Relaxed structures from a DFT study of an interstitial O2 molecule in amorphous In2O3

They can include metastable forms and reference structures, such as a clean host or a free molecule. Learned potentials proposed many of the starting structures, and made any amorphous part.

A periodic cell (In72O110, net moment 2 μB), relaxed in r2SCAN:
182
Lattice="13.5484 0 0 0 13.5484 0 0 0 13.5484" pbc="T T T"
O 5.254 4.651 0.09
In 0.53 2.479 0.159
In 9.659 6.302 0.176
In 3.974 11.258 0.357
In 12.873 6.594 0.644
O 7.463 9.065 0.639
In 11.33 3.64 0.756
O 0.866 11.335 0.751
O 11.341 10.668 0.949
O 1.063 0.614 0.973
O 13.026 8.635 1.013
O 2.853 9.515 1.129
O 3.029 6.243 1.189
O 9.978 8.181 1.204
In 4.275 7.95 1.31
In 12.645 12.364 1.268
In 6.794 5.379 1.357
O 5.83 11.146 1.361
O 4.46 2.214 1.513
O 11.231 5.607 1.548
In 9.342 0.841 1.618
In 3.016 0.604 1.743
In 3.727 4.309 1.662
In 9.417 10.657 1.668
O 6.168 7.296 1.927
O 8.33 12.585 1.86
O 13.07 3.021 1.992
O 0.546 5.959 2.14
O 10.343 2.615 2.25
O 8.669 5.297 2.151
O 11.285 0.032 2.299
O 3.239 12.115 2.256
O 7.786 2.119 2.441
In 1.731 10.733 2.692
In 12.264 9.396 2.818
O 5.527 4.46 2.888
O 2.27 3.755 3.033
O 13.249 11.379 3.101
In 6.722 11.989 3.115
In 5.905 2.113 3.189
In 10.153 6.536 3.197
In 1.738 7.199 3.179
O 8.008 10.159 3.178
O 5.474 0.067 3.354
In 11.964 1.747 3.409
In 0.302 4.388 3.429
O 3.615 7.955 3.391
In 7.098 8.305 3.436
In 8.952 3.559 3.574
O 0.754 8.997 3.612
O 10.737 10.623 3.724
O 2.711 0.785 3.841
O 11.794 7.612 3.854
In 3.832 12.574 4.311
O 8.765 7.564 4.358
O 5.394 10.866 4.368
O 10.307 4.916 4.549
In 2.929 2.718 4.662
O 12.801 3.213 4.731
O 2.678 10.728 4.677
In 12.132 12.077 4.73
O 12.771 0.468 4.85
O 7.354 3.883 4.919
In 5.739 5.311 4.942
O 0.846 6.129 4.882
O 10.037 2.035 4.986
O 4.941 2.468 4.962
O 5.932 7.495 4.978
In 4.297 9.086 5.029
In 9.152 10.743 5.025
O 7.826 12.439 5.051
O 3.788 4.848 5.508
In 12.385 6.92 5.7
In 1.062 9.618 5.651
In 9.166 0.396 5.937
In 11.21 3.712 6.007
O 0.043 11.352 6.026
O 10.447 12.192 6.076
O 1.643 2.634 6.246
O 7.867 9.697 6.232
In 2.463 6.167 6.28
O 2.609 8.26 6.28
In 6.148 11.407 6.25
O 4.675 13.044 6.316
In 8.254 7.521 6.377
In 0.011 1.292 6.547
O 13.018 8.627 6.633
In 5.506 1.576 6.68
O 7.537 1.342 6.939
O 7.094 5.803 6.917
O 4.976 9.746 6.921
In 7.807 3.739 6.952
O 10.331 7.452 7.022
O 12.21 5.382 7.076
O 12.315 2.671 7.575
O 9.737 3.954 7.612
O 5.963 3.415 7.776
O 1.5 0.274 7.855
O 1.747 5.117 7.902
In 2.645 3.081 7.977
In 0.495 11.855 7.965
O 7.037 11.951 8.029
In 3.433 13.081 8.01
O 12.602 13.418 8.04
O 9.721 0.511 8.121
In 11.498 9.025 8.086
O 4.075 1.563 8.189
In 3.518 8.875 8.196
O 2.432 11.013 8.157
O 4.22 6.802 8.327
O 7.8 7.949 8.445
In 7.812 10.055 8.364
In 10.885 12.295 8.375
In 10.584 5.932 8.537
O 9.882 10.42 8.477
In 13.397 4.387 8.613
In 6.235 6.378 8.791
In 7.74 0.18 8.851
O 12.555 10.678 8.893
In 10.626 2.405 9.011
O 1.094 2.788 9.418
O 11.888 7.484 9.43
O 1.844 8.04 9.447
In 2.676 6.061 9.646
O 3.537 3.935 9.675
O 11.546 4.359 9.688
In 0.302 0.857 9.755
In 5.459 2.985 9.755
O 4.251 9.698 9.937
O 3.749 12.835 10.023
O 6.371 1.128 10.1
O 9.181 6.014 10.137
O 11.932 1.419 10.291
O 8.965 2.602 10.288
In 2.74 11.047 10.29
O 0.85 12.345 10.346
O 6.378 4.816 10.382
O 0.45 5.586 10.412
O 7.557 9.925 10.463
In 0.089 7.738 10.561
In 8.523 7.932 10.559
O 10.879 12.294 10.636
O 6.394 7.475 10.668
O 8.196 12.896 10.738
In 12.666 11.316 10.952
In 2.538 2.89 11.245
In 9.193 11.12 11.192
In 8.403 4.421 11.355
O 10.009 9.164 11.437
In 5.644 9.405 11.378
In 12.049 5.075 11.54
In 4.949 13.512 11.504
O 4.458 2.131 11.601
O 3.446 5.821 11.553
In 8.077 1.238 11.701
O 1.238 1.314 11.724
O 13.049 9.502 11.798
In 11.323 0.591 12.05
In 5.491 6.138 12.04
O 5.436 11.382 12.21
O 2.381 10.877 12.279
O 11.51 6.932 12.548
O 7.465 3.018 12.628
O 10.24 4.5 12.623
O 0.948 7.446 12.605
O 12.765 12.722 12.674
In 1.431 12.93 12.728
O 7.723 5.952 12.927
O 4.909 8.075 12.875
O 6.415 0.474 12.984
In 1.945 5.676 12.966
O 9.557 0.696 13.101
O 12.138 2.218 13.054
O 13.376 4.748 13.144
O 7.509 8.641 13.056
In 11.275 9.016 13.108
O 8.782 11.097 13.22
In 5.612 2.517 13.311
O 2.333 3.587 13.289
In 1.127 9.45 13.318
O 3.51 13.286 13.251
In 7.05 12.106 13.528

A periodic cell (In72O110, net moment 2 μB), relaxed in HSE06:
182
Lattice="13.5484 0 0 0 13.5484 0 0 0 13.5484" pbc="T T T"
In 7.011 12.12 -0.001
O 5.272 4.658 0.084
In 0.541 2.511 0.16
In 9.673 6.29 0.189
In 3.958 11.263 0.358
O 7.398 9.077 0.63
In 12.877 6.593 0.661
In 11.318 3.632 0.771
O 0.841 11.34 0.764
O 1.117 0.67 0.945
O 11.3 10.65 0.939
O 13.014 8.632 1.028
O 2.847 9.523 1.103
O 3.034 6.22 1.153
O 9.973 8.165 1.179
In 4.251 7.937 1.294
In 12.597 12.312 1.265
In 6.797 5.405 1.357
O 5.802 11.193 1.373
O 4.476 2.217 1.488
In 9.342 0.832 1.618
O 11.236 5.596 1.56
In 3.038 0.601 1.734
In 3.743 4.316 1.658
In 9.394 10.661 1.671
O 6.146 7.301 1.944
O 8.331 12.584 1.881
O 13.065 3.017 1.983
O 8.663 5.28 2.161
O 0.539 5.976 2.171
O 3.207 12.114 2.25
O 11.299 0.053 2.258
O 10.335 2.605 2.252
O 7.793 2.086 2.494
In 1.707 10.734 2.687
In 12.238 9.372 2.836
O 5.533 4.46 2.87
O 2.288 3.754 3.034
O 13.219 11.364 3.103
In 6.72 11.975 3.13
In 5.891 2.08 3.164
In 10.144 6.493 3.223
In 1.706 7.214 3.215
O 8.002 10.135 3.175
O 5.469 0.047 3.341
In 11.958 1.744 3.408
In 0.317 4.371 3.411
O 3.569 7.976 3.365
In 7.093 8.284 3.459
In 8.936 3.538 3.592
O 0.728 9.005 3.624
O 10.731 10.61 3.734
O 2.74 0.782 3.822
O 11.762 7.595 3.883
In 3.832 12.561 4.296
O 8.733 7.501 4.374
O 5.388 10.857 4.378
O 10.284 4.881 4.561
In 2.933 2.698 4.653
O 12.781 3.23 4.702
O 2.665 10.722 4.656
O 12.769 0.47 4.848
In 12.143 12.071 4.75
O 4.944 2.455 4.937
O 7.351 3.934 4.941
In 5.723 5.32 4.902
O 0.845 6.128 4.897
O 5.874 7.482 4.943
O 10.027 2.024 4.996
In 4.277 9.078 5.017
In 9.147 10.759 5.026
O 7.813 12.421 5.056
O 3.795 4.864 5.501
In 1.064 9.618 5.65
In 12.399 6.916 5.717
In 9.158 0.391 5.944
In 11.211 3.704 6.011
O 0.053 11.345 6.037
O 10.442 12.211 6.048
O 1.65 2.607 6.232
O 7.898 9.679 6.233
In 2.459 6.156 6.278
O 2.598 8.248 6.28
In 6.123 11.39 6.263
O 4.662 13.03 6.309
In 8.309 7.523 6.408
In 0.003 1.284 6.55
O 13.017 8.63 6.62
In 5.518 1.587 6.66
O 7.523 1.296 6.935
O 4.938 9.74 6.905
In 7.812 3.798 6.958
O 7.124 5.844 6.962
O 12.216 5.377 7.083
O 10.355 7.441 7.056
O 12.311 2.668 7.568
O 9.741 3.947 7.617
O 5.998 3.395 7.777
O 1.489 0.275 7.857
O 1.762 5.101 7.897
In 2.623 3.058 7.976
In 0.495 11.853 7.976
O 7.044 11.928 8.018
In 3.423 13.095 7.994
O 12.6 13.405 8.027
O 9.709 0.501 8.129
O 4.067 1.568 8.13
In 11.534 9.028 8.093
In 3.51 8.874 8.205
O 2.43 11.034 8.178
O 4.244 6.82 8.36
In 7.871 10.071 8.361
O 9.927 10.426 8.419
In 10.887 12.309 8.401
O 7.826 7.979 8.464
In 13.402 4.39 8.622
In 10.611 5.936 8.569
In 7.722 0.165 8.839
In 6.253 6.413 8.807
O 12.575 10.676 8.904
In 10.624 2.406 9.017
O 1.078 2.779 9.403
O 11.915 7.497 9.435
O 1.837 8.003 9.42
In 2.691 6.052 9.631
In 5.472 3.001 9.747
O 3.53 3.899 9.673
O 11.566 4.36 9.706
In 0.294 0.853 9.751
O 4.209 9.685 9.963
O 3.792 12.841 9.996
O 6.381 1.145 10.085
O 9.193 6.028 10.148
O 11.915 1.377 10.274
O 8.997 2.624 10.315
In 2.752 11.088 10.299
O 0.834 12.353 10.33
O 6.38 4.832 10.379
O 0.453 5.581 10.415
O 7.565 9.943 10.457
In 0.11 7.73 10.568
In 8.537 7.948 10.552
O 6.42 7.487 10.684
O 10.878 12.258 10.65
O 8.214 12.914 10.723
In 12.672 11.318 10.956
In 2.544 2.861 11.236
In 9.177 11.136 11.231
In 8.413 4.431 11.366
In 5.641 9.409 11.36
O 3.459 5.84 11.53
O 9.988 9.177 11.457
In 4.953 13.519 11.501
O 4.467 2.126 11.592
In 12.068 5.06 11.565
In 8.092 1.242 11.687
O 1.248 1.297 11.692
O 13.037 9.509 11.808
In 5.493 6.149 12.037
In 11.35 0.626 12.071
O 5.422 11.37 12.217
O 2.337 10.915 12.272
O 7.461 3.011 12.603
O 10.255 4.505 12.639
O 11.526 6.919 12.56
O 0.966 7.469 12.599
O 12.76 12.739 12.688
In 1.424 12.952 12.749
In 1.957 5.689 12.932
O 7.743 5.937 12.943
O 4.941 8.079 12.879
O 6.423 0.476 12.962
O 12.168 2.292 13.006
O 9.579 0.733 13.101
O 7.569 8.62 13.097
In 11.267 8.992 13.108
O 2.326 3.596 13.241
O 13.412 4.789 13.152
O 8.732 11.113 13.239
O 3.518 13.277 13.245
In 5.615 2.534 13.283
In 1.109 9.465 13.316

A periodic cell (In72O110, charge -1, net moment 1 μB), relaxed in r2SCAN:
182
Lattice="13.5484 0 0 0 13.5484 0 0 0 13.5484" pbc="T T T"
In 0.466 2.463 0.14
O 5.17 4.605 0.106
In 9.517 6.421 0.225
In 3.965 11.252 0.352
In 12.791 6.633 0.645
In 11.283 3.701 0.73
O 0.843 11.344 0.721
O 11.283 10.693 0.917
O 1.017 0.608 0.958
O 13 8.671 0.983
O 2.83 9.506 1.143
O 2.985 6.254 1.21
In 12.603 12.36 1.244
In 4.277 7.952 1.306
In 6.727 5.342 1.387
O 5.814 11.081 1.354
O 4.416 2.194 1.513
O 11.141 5.661 1.535
O 9.986 8.261 1.457
In 9.327 0.811 1.606
In 9.338 10.454 1.605
In 2.968 0.591 1.726
In 3.672 4.296 1.651
O 8.311 12.544 1.819
O 6.189 7.319 1.869
O 13.032 3.057 1.972
O 0.488 5.984 2.122
O 10.308 2.625 2.212
O 8.602 5.35 2.21
O 3.214 12.109 2.245
O 11.271 0.042 2.304
O 7.765 2.111 2.445
In 1.697 10.733 2.676
In 12.208 9.374 2.8
O 5.467 4.45 2.905
O 2.236 3.764 3.043
In 1.728 7.205 3.139
O 13.223 11.374 3.068
In 6.713 11.966 3.09
In 5.876 2.086 3.172
In 10.135 6.581 3.223
O 7.975 10.141 3.182
O 5.462 0.044 3.337
In 11.936 1.767 3.388
In 0.271 4.41 3.414
O 3.613 7.943 3.391
In 7.102 8.268 3.407
In 8.934 3.578 3.556
O 0.732 8.995 3.598
O 2.693 0.777 3.83
O 10.754 10.599 3.768
O 11.818 7.593 3.877
In 3.819 12.565 4.297
O 8.764 7.607 4.399
O 5.37 10.874 4.361
O 10.293 4.923 4.545
In 2.906 2.708 4.654
O 12.786 3.224 4.715
O 2.66 10.723 4.664
In 12.133 12.084 4.707
O 12.769 0.483 4.829
O 4.92 2.453 4.947
O 7.341 3.903 4.92
In 5.715 5.305 4.949
O 0.859 6.135 4.867
O 10.028 2.054 4.96
O 5.923 7.477 4.962
In 4.293 9.085 5.02
In 9.148 10.746 5.02
O 7.818 12.444 5.025
O 3.778 4.825 5.548
In 1.057 9.608 5.639
In 12.407 6.92 5.714
In 9.15 0.416 5.901
In 11.203 3.722 5.998
O 0.039 11.35 6.019
O 10.441 12.244 6.036
O 1.628 2.631 6.243
O 7.834 9.727 6.222
In 6.149 11.415 6.232
In 2.46 6.18 6.276
O 2.62 8.268 6.292
O 4.664 13.045 6.308
In 8.24 7.544 6.394
In 13.546 1.29 6.542
In 5.493 1.578 6.67
O 13.048 8.611 6.667
O 7.528 1.355 6.91
In 7.795 3.756 6.95
O 4.982 9.752 6.907
O 7.1 5.818 6.95
O 10.332 7.456 7.029
O 12.213 5.379 7.077
O 12.306 2.681 7.567
O 9.727 3.961 7.606
O 1.503 0.263 7.846
O 5.955 3.405 7.768
O 1.743 5.135 7.905
In 2.643 3.098 7.961
In 0.513 11.848 7.963
O 7.032 11.985 8.01
In 3.437 13.079 8.014
O 12.614 13.423 8.028
O 9.717 0.544 8.095
In 11.498 9.024 8.098
O 4.06 1.567 8.176
In 3.575 8.877 8.219
O 2.453 11.007 8.181
O 4.244 6.801 8.337
O 9.9 10.447 8.319
In 10.883 12.318 8.311
O 7.817 7.987 8.447
In 7.824 10.095 8.353
In 10.566 5.93 8.521
In 13.395 4.398 8.636
In 7.737 0.214 8.829
In 6.265 6.408 8.829
O 12.563 10.681 8.87
In 10.623 2.419 9.011
O 1.098 2.79 9.407
O 11.907 7.467 9.433
O 1.9 8.058 9.462
O 3.535 3.935 9.664
O 11.536 4.383 9.689
In 2.701 6.062 9.652
In 0.307 0.853 9.752
In 5.45 2.988 9.753
O 4.351 9.69 9.966
O 3.738 12.84 10.027
O 6.355 1.132 10.087
O 9.205 6.048 10.156
O 11.958 1.478 10.287
O 8.969 2.61 10.3
In 2.805 11.011 10.306
O 6.38 4.803 10.38
O 0.449 5.61 10.413
O 7.63 9.959 10.441
O 0.845 12.346 10.367
In 0.129 7.767 10.528
In 8.623 8.013 10.54
O 10.886 12.386 10.56
O 6.421 7.461 10.681
O 8.18 12.921 10.711
In 12.619 11.315 10.913
In 2.519 2.913 11.246
O 10.311 9.411 11.193
In 9.218 11.199 11.186
In 8.377 4.429 11.377
In 11.944 5.207 11.52
In 5.754 9.374 11.462
In 4.939 13.505 11.51
O 4.43 2.127 11.599
O 3.428 5.77 11.571
In 8.057 1.231 11.7
O 1.217 1.33 11.727
O 13.139 9.531 11.759
In 11.306 0.611 12.014
In 5.497 6.129 12.06
O 5.429 11.389 12.203
O 2.409 10.866 12.283
O 7.431 2.984 12.616
O 10.181 4.589 12.631
O 11.366 7.034 12.591
O 0.906 7.446 12.603
O 8.462 8.185 12.699
O 12.722 12.72 12.652
In 1.4 12.916 12.697
O 4.83 8.036 12.86
O 6.396 0.451 12.993
In 1.898 5.69 12.969
O 7.599 5.779 13.001
In 11.307 9.114 13.025
O 9.539 0.646 13.083
O 12.069 2.215 13.079
O 13.254 4.807 13.123
O 7.424 8.844 13.187
O 8.746 11.027 13.192
O 3.478 13.282 13.245
In 5.583 2.498 13.313
O 2.243 3.604 13.289
In 1.14 9.45 13.308
In 7.034 12.066 13.532

A periodic cell (In72O110, charge -1, net moment 1 μB), relaxed in HSE06:
182
Lattice="13.5484 0 0 0 13.5484 0 0 0 13.5484" pbc="T T T"
In 6.991 12.14 0.008
In 0.489 2.5 0.145
O 5.183 4.637 0.102
In 9.53 6.352 0.254
In 3.962 11.256 0.349
In 12.768 6.593 0.711
O 0.755 11.321 0.704
In 11.244 3.645 0.751
O 1.09 0.675 0.925
O 12.989 8.633 0.989
O 11.139 10.49 0.999
O 2.819 9.518 1.124
O 2.985 6.254 1.16
In 12.442 12.21 1.236
In 4.261 7.954 1.306
O 5.809 11.063 1.34
In 6.719 5.386 1.396
In 9.11 10.085 1.372
O 4.429 2.208 1.479
In 9.291 0.795 1.598
In 3.667 4.315 1.635
O 11.14 5.588 1.561
O 9.774 8.047 1.597
In 3 0.588 1.712
O 8.18 12.632 1.777
O 6.183 7.356 1.898
O 13.011 3.027 1.961
O 0.507 5.96 2.147
O 11.24 0.03 2.245
O 10.284 2.583 2.227
O 8.58 5.266 2.219
O 3.168 12.098 2.219
O 7.748 2.099 2.499
In 1.648 10.741 2.652
In 12.179 9.325 2.842
O 5.44 4.485 2.874
O 2.243 3.746 3.032
In 5.845 2.01 3.125
O 8.025 10.104 3.149
O 13.174 11.359 3.054
In 6.721 11.931 3.087
In 1.692 7.209 3.164
In 10.081 6.521 3.255
O 5.429 13.536 3.289
In 11.912 1.724 3.387
In 0.272 4.369 3.399
O 3.565 7.945 3.367
In 7.097 8.248 3.474
In 8.899 3.544 3.587
O 0.706 8.997 3.6
O 2.72 0.759 3.807
O 11.813 7.493 3.851
O 10.931 10.424 4.111
In 3.814 12.529 4.273
O 5.391 10.832 4.355
O 8.711 7.518 4.462
In 2.903 2.674 4.635
O 10.247 4.879 4.568
O 2.658 10.701 4.616
O 12.754 3.212 4.685
O 12.754 0.46 4.835
In 12.177 12.036 4.789
O 4.922 2.437 4.895
In 5.665 5.302 4.874
O 0.85 6.128 4.872
O 5.84 7.449 4.937
O 10.013 2.043 4.97
O 7.319 3.978 4.96
In 4.269 9.067 5.005
In 9.167 10.765 5.014
O 7.819 12.414 5.001
O 3.769 4.822 5.548
In 1.072 9.595 5.632
In 12.408 6.922 5.715
In 9.138 0.418 5.906
In 11.202 3.717 6.002
O 0.137 11.362 6.036
O 10.429 12.295 6.055
O 1.629 2.601 6.22
O 7.867 9.73 6.229
In 6.14 11.391 6.231
In 2.441 6.164 6.258
O 2.616 8.247 6.286
O 4.659 13.024 6.28
In 13.533 1.287 6.54
In 8.312 7.569 6.466
In 5.509 1.61 6.633
O 13.048 8.618 6.639
O 7.505 1.295 6.894
O 4.94 9.754 6.884
In 7.806 3.856 6.965
O 12.219 5.386 7.081
O 7.18 5.885 7.059
O 10.371 7.468 7.076
O 12.308 2.688 7.562
O 9.741 3.971 7.617
O 6 3.393 7.766
O 1.502 0.278 7.864
In 2.621 3.079 7.949
O 1.763 5.118 7.893
In 0.535 11.86 7.983
O 7.036 11.975 7.995
In 3.441 13.101 7.982
O 12.623 13.415 8.013
O 9.701 0.573 8.113
O 4.056 1.582 8.092
In 11.54 9.047 8.098
In 3.581 8.882 8.228
O 2.467 11.041 8.218
O 9.949 10.474 8.323
In 10.876 12.366 8.317
O 4.295 6.833 8.381
In 7.887 10.139 8.363
O 7.857 8.057 8.494
In 13.403 4.409 8.638
In 10.602 5.951 8.56
In 7.71 0.22 8.808
In 6.299 6.469 8.871
O 12.605 10.686 8.872
In 10.618 2.436 9.014
O 1.09 2.794 9.395
O 11.944 7.506 9.445
O 1.912 8.012 9.392
In 2.744 6.046 9.623
In 5.466 3.03 9.742
O 3.529 3.909 9.654
O 11.56 4.402 9.71
In 0.306 0.866 9.75
O 4.316 9.689 9.993
O 3.795 12.868 9.987
O 6.364 1.178 10.068
O 9.223 6.09 10.175
O 11.944 1.449 10.263
O 8.994 2.663 10.317
In 2.839 11.078 10.323
O 6.382 4.843 10.387
O 0.465 5.604 10.402
O 0.84 12.381 10.387
In 0.184 7.754 10.495
O 7.638 9.993 10.46
In 8.634 8.048 10.564
O 10.892 12.384 10.556
O 6.455 7.504 10.722
O 8.205 12.968 10.684
In 12.631 11.351 10.891
In 2.516 2.894 11.233
O 10.292 9.437 11.223
In 9.216 11.241 11.187
In 8.386 4.461 11.378
O 3.452 5.816 11.545
In 5.746 9.41 11.457
In 4.928 13.541 11.508
O 4.431 2.146 11.584
In 11.979 5.178 11.558
O 1.218 1.322 11.707
In 8.067 1.268 11.673
O 13.163 9.568 11.729
In 11.328 0.662 12.031
In 5.501 6.164 12.069
O 5.424 11.409 12.204
O 2.391 10.906 12.285
O 0.953 7.499 12.538
O 7.425 3.01 12.585
O 10.2 4.582 12.64
O 11.367 7.019 12.644
O 8.523 8.2 12.734
O 12.658 12.715 12.695
In 1.369 12.934 12.745
In 1.906 5.724 12.921
O 4.884 8.072 12.883
In 11.432 9.089 12.932
O 6.389 0.497 12.951
O 12.121 2.326 12.987
O 7.616 5.803 13.014
O 9.561 0.748 13.071
O 13.325 4.88 13.122
O 2.245 3.629 13.239
O 8.714 11.131 13.174
O 3.484 13.274 13.236
In 5.583 2.547 13.278
O 7.56 8.879 13.283
In 1.16 9.454 13.29

A periodic cell (In72O110, charge -2), relaxed in r2SCAN:
182
Lattice="13.5484 0 0 0 13.5484 0 0 0 13.5484" pbc="T T T"
O 5.127 4.82 0.004
In 0.456 2.575 0.068
In 9.662 6.327 0.124
In 4.022 11.312 0.189
In 12.908 6.521 0.535
O 0.834 11.334 0.566
In 11.277 3.665 0.745
O 1.08 0.723 0.883
O 11.123 10.683 0.866
O 9.799 8.268 0.961
O 12.925 8.609 0.984
In 6.936 5.22 1.141
O 3.268 6.407 1.242
O 5.835 11.131 1.177
In 12.522 12.248 1.195
In 4.622 8.108 1.251
O 4.269 2.273 1.421
O 2.511 9.037 1.425
In 9.127 10.327 1.379
O 11.227 5.694 1.521
In 3.037 0.545 1.611
O 6.497 7.173 1.643
In 9.414 0.72 1.692
O 8.304 12.475 1.68
O 0.736 5.906 1.912
O 13.122 3.095 1.988
In 3.945 4.532 2.023
O 8.769 5.1 2.051
O 3.205 12.002 2.064
O 10.361 2.577 2.267
O 11.319 13.496 2.414
O 5.919 4.062 2.56
In 1.685 10.701 2.608
In 1.864 7.376 2.747
O 7.909 1.75 2.8
In 12.233 9.312 2.847
O 5.314 0.004 2.982
In 5.888 1.991 3.01
O 13.241 11.322 2.991
In 6.68 11.929 2.979
O 2.334 3.818 3.139
O 4.979 8.966 3.057
O 7.983 10.113 3.113
In 10.066 6.404 3.215
In 12.067 1.773 3.333
In 0.345 4.488 3.401
In 6.926 8.199 3.381
In 8.875 3.457 3.625
O 0.738 8.919 3.618
O 2.542 0.563 3.711
O 4.442 5.954 3.662
O 11.714 7.518 3.788
O 10.89 10.514 3.921
O 3.407 6.866 4.175
O 8.694 7.549 4.244
In 3.812 12.516 4.209
O 5.396 11.131 4.436
In 2.794 2.422 4.546
O 10.177 4.861 4.602
O 2.682 10.671 4.565
O 12.797 3.259 4.676
In 12.142 12.105 4.659
O 12.817 0.49 4.83
O 4.832 2.36 4.784
O 0.676 6.122 4.795
In 9.133 10.792 4.894
O 7.831 12.514 4.927
O 7.252 3.917 4.992
In 4.41 9.132 5.03
O 9.999 2.08 5.069
O 6.094 7.517 5.282
In 5.691 5.358 5.376
In 12.36 6.915 5.646
In 1.084 9.599 5.606
In 9.108 0.423 5.904
In 11.219 3.685 5.985
In 2.376 6.203 6.03
O 0.071 11.361 5.957
O 10.434 12.284 6.03
O 1.645 2.584 6.204
O 3.809 4.684 6.16
O 7.874 9.793 6.156
In 8.178 7.58 6.276
O 2.651 8.33 6.283
In 6.173 11.604 6.257
O 4.626 13.175 6.288
In 0.013 1.302 6.555
In 5.462 1.702 6.602
O 13.024 8.622 6.576
O 7.487 1.357 6.941
O 10.313 7.473 6.928
O 5.005 9.913 6.895
In 7.862 3.709 6.964
O 12.17 5.38 7.039
O 7.212 5.783 7.049
O 12.315 2.659 7.564
O 9.759 3.935 7.634
In 2.807 3.447 7.711
O 5.979 3.464 7.736
O 1.662 5.349 7.829
O 1.449 0.228 7.859
In 0.501 11.819 7.91
In 11.511 9.034 8.002
O 7.15 12.067 8.002
In 3.419 13.211 8
O 9.705 0.569 8.14
O 4.018 1.725 8.133
O 12.6 13.4 8.092
In 3.564 9.001 8.161
In 7.864 10.122 8.247
O 2.431 11.05 8.199
In 10.851 12.326 8.29
In 10.553 5.953 8.445
O 4.346 6.991 8.385
O 7.873 8.028 8.389
O 9.939 10.44 8.351
In 13.411 4.438 8.563
In 6.321 6.502 8.828
In 7.742 0.298 8.909
O 12.603 10.659 8.883
In 10.619 2.43 9.017
O 1.144 2.823 9.222
O 11.867 7.502 9.367
O 1.851 8.161 9.48
O 3.504 4.144 9.595
O 11.527 4.375 9.615
In 2.739 6.219 9.556
In 0.278 0.906 9.694
In 5.379 3.098 9.695
O 4.355 9.83 9.874
O 3.679 12.907 9.994
O 6.333 1.254 10.104
O 9.206 6.069 10.085
O 11.927 1.496 10.332
O 8.939 2.623 10.332
O 7.635 10.031 10.331
O 6.379 4.893 10.352
O 0.396 5.592 10.388
In 2.773 11.063 10.358
In 0.08 7.722 10.504
In 8.642 8.033 10.486
O 0.903 12.301 10.561
O 10.85 12.317 10.567
O 6.539 7.617 10.675
O 8.151 13.015 10.831
In 12.625 11.289 10.922
In 2.373 3.012 11.026
In 9.163 11.208 11.184
In 8.364 4.482 11.305
O 10.114 9.29 11.322
In 5.773 9.589 11.307
In 4.893 0.101 11.429
O 4.308 2.243 11.474
In 11.957 5.102 11.456
O 3.572 6.169 11.465
O 1.119 1.405 11.625
In 7.978 1.375 11.801
O 13.098 9.47 11.763
In 11.216 0.596 12.027
In 5.595 6.323 12.03
O 5.463 11.583 12.044
O 2.675 10.458 12.342
O 11.484 6.944 12.478
O 10.163 4.494 12.587
O 0.919 7.319 12.639
O 12.618 12.691 12.649
O 7.331 3.17 12.705
In 1.284 13.042 12.676
O 7.756 6.024 12.791
O 5.096 8.322 12.835
O 6.275 0.634 12.993
O 2.159 3.75 12.988
In 2.29 5.816 13.011
In 11.294 9.018 13.046
O 8.351 10.742 13.035
O 9.441 0.611 13.13
O 13.021 4.563 13.137
O 3.396 13.274 13.079
In 5.359 2.714 13.22
O 12.015 1.978 13.314
In 1.132 9.362 13.305
In 7.028 12.259 13.42
